Relaxed crystal structures

AgHfF6 (C2/m), relaxed in r2SCAN+rVV10:
{"group": "C2/m", "cell": {"a": 7.913, "b": 8.258, "c": 5.85, "beta": 133.56}, "sites": [["Ag", "2a", 0, 0, 0], ["Hf", "2b", 0, 0.5, 0], ["F", "4g", 0, 0.257, 0], ["F", "4i", 0.1865, 0, 0.8658], ["F", "4i", 0.3415, 0, 0.5539]]}

PdHfF8 (C2/m), relaxed in r2SCAN+rVV10:
{"group": "C2/m", "cell": {"a": 9.373, "b": 5.639, "c": 4.734, "beta": 90.98}, "sites": [["Pd", "2a", 0, 0, 0], ["Hf", "2d", 0, 0.5, 0.5], ["F", "4i", 0.15, 0, 0.2726], ["F", "4i", 0.3337, 0, 0.7292], ["F", "8j", 0.0855, 0.2454, 0.7726]]}

PdHfF8 (C2/c), relaxed in r2SCAN+rVV10:
{"group": "C2/c", "cell": {"a": 9.787, "b": 5.256, "c": 9.727, "beta": 92.1}, "sites": [["Pd", "4a", 0, 0, 0], ["Hf", "4e", 0, 0.4348, 0.25], ["F", "8f", 0.0839, 0.2588, 0.8922], ["F", "8f", 0.1068, 0.0913, 0.1616], ["F", "8f", 0.1094, 0.2626, 0.4193], ["F", "8f", 0.1592, 0.4304, 0.6699]]}

AgHfF7 (P21), relaxed in r2SCAN+rVV10:
{"group": "P2_1", "cell": {"a": 5.402, "b": 5.428, "c": 8.098, "beta": 100.93}, "sites": [["Hf", "2a", 0.149, 0.231, 0.1888], ["Ag", "2a", 0.6551, 0.7633, 0.2594], ["F", "2a", 0.8393, 0.0759, 0.2895], ["F", "2a", 0.345, 0.9125, 0.3028], ["F", "2a", 0.4743, 0.4577, 0.2465], ["F", "2a", 0.9603, 0.5714, 0.2554], ["F", "2a", 0.2259, 0.2743, 0.4354], ["F", "2a", 0.3917, 0.1245, 0.0456], ["F", "2a", 0.947, 0.9647, 0.0212]]}

AgHfF7 (P21), relaxed in r2SCAN+rVV10:
{"group": "P2_1", "cell": {"a": 5.533, "b": 5.035, "c": 8.312, "beta": 99.4}, "sites": [["Hf", "2a", 0.1673, 0.231, 0.1869], ["Ag", "2a", 0.6794, 0.7079, 0.267], ["F", "2a", 0.8341, 0.0441, 0.2196], ["F", "2a", 0.3513, 0.8575, 0.2083], ["F", "2a", 0.5019, 0.4097, 0.3358], ["F", "2a", 0.9985, 0.5349, 0.3223], ["F", "2a", 0.2211, 0.1397, 0.4225], ["F", "2a", 0.4061, 0.321, 0.0475], ["F", "2a", 0.0475, 0.9912, 0.9732]]}

AgHfF7 (P21), relaxed in HSE06:
{"group": "P2_1", "cell": {"a": 5.525, "b": 5.559, "c": 8.368, "beta": 102.1}, "sites": [["Hf", "2a", 0.1601, 0.231, 0.1847], ["Ag", "2a", 0.6715, 0.7401, 0.2645], ["F", "2a", 0.8509, 0.0383, 0.2477], ["F", "2a", 0.3634, 0.9081, 0.2511], ["F", "2a", 0.4783, 0.4668, 0.294], ["F", "2a", 0.9619, 0.545, 0.2909], ["F", "2a", 0.2326, 0.2196, 0.4239], ["F", "2a", 0.3993, 0.2294, 0.0411], ["F", "2a", 0.006, 0.9739, 0.994]]}

CuHfF7 (P21), relaxed in r2SCAN+rVV10:
{"group": "P2_1", "cell": {"a": 5.386, "b": 5.253, "c": 7.614, "beta": 102.84}, "sites": [["Hf", "2a", 0.1649, 0.236, 0.1983], ["Cu", "2a", 0.6886, 0.7297, 0.2713], ["F", "2a", 0.8826, 0.0303, 0.2941], ["F", "2a", 0.3738, 0.9085, 0.2436], ["F", "2a", 0.4979, 0.4298, 0.2655], ["F", "2a", 0.9802, 0.5239, 0.3117], ["F", "2a", 0.2919, 0.2216, 0.4787], ["F", "2a", 0.3693, 0.2014, 0.9788], ["F", "2a", 0.9421, 1.0329, -0.0124]]}

AgHfF7 (P21), relaxed in r2SCAN+rVV10:
{"group": "P2_1", "cell": {"a": 5.667, "b": 5.309, "c": 7.839, "beta": 101.37}, "sites": [["Hf", "2a", 0.167, 0.236, 0.1942], ["Ag", "2a", 0.698, 0.7428, 0.2664], ["F", "2a", 0.8543, 0.0963, 0.2572], ["F", "2a", 0.38, 0.9293, 0.2691], ["F", "2a", 0.4792, 0.4349, 0.283], ["F", "2a", 0.026, 0.5648, 0.2886], ["F", "2a", 0.2283, 0.2166, 0.467], ["F", "2a", 0.3843, 0.2304, 1.0009], ["F", "2a", 0.0297, 0.9312, 0.0149]]}

NiHfF7 (P21), relaxed in r2SCAN+rVV10:
{"group": "P2_1", "cell": {"a": 5.476, "b": 5.253, "c": 7.613, "beta": 101.11}, "sites": [["Hf", "2a", 0.1671, 0.236, 0.1952], ["Ni", "2a", 0.695, 0.745, 0.2719], ["F", "2a", 0.8708, 0.0658, 0.2741], ["F", "2a", 0.4068, 0.9411, 0.2721], ["F", "2a", 0.4732, 0.4571, 0.2663], ["F", "2a", 0.9932, 0.5585, 0.2866], ["F", "2a", 0.2499, 0.2355, 0.4809], ["F", "2a", 0.3729, 0.2299, 0.9778], ["F", "2a", 0.0467, 0.9162, 0.0189]]}

NiHfF7 (P2/c), relaxed in r2SCAN+rVV10:
{"group": "P2/c", "cell": {"a": 6.834, "b": 4.916, "c": 7.115, "beta": 120.1}, "sites": [["Ni", "2a", 0, 0, 0], ["Hf", "2f", 0.5, 0.4947, 0.25], ["F", "2e", 0, 0.8814, 0.25], ["F", "4g", 0.1991, 0.2863, 0.5331], ["F", "4g", 0.2565, 0.2178, 0.1908], ["F", "4g", 0.4043, 0.2945, 0.9393]]}

NiHfF7 (P212121), relaxed in r2SCAN+rVV10:
{"group": "P2_12_12_1", "cell": {"a": 5.467, "b": 5.252, "c": 14.931}, "sites": [["Hf", "4a", 0.1151, 0.9963, 0.3479], ["Ni", "4a", 0.6223, 0.5057, 0.3857], ["F", "4a", 0.7936, 0.8297, 0.3846], ["F", "4a", 0.3318, 0.6982, 0.3851], ["F", "4a", 0.4026, 0.2156, 0.3854], ["F", "4a", 0.9165, 0.3205, 0.3942], ["F", "4a", 0.1147, 0.9859, 0.4904], ["F", "4a", 0.3805, 0.9888, 0.2393], ["F", "4a", 0.0403, 0.6786, 0.2587]]}
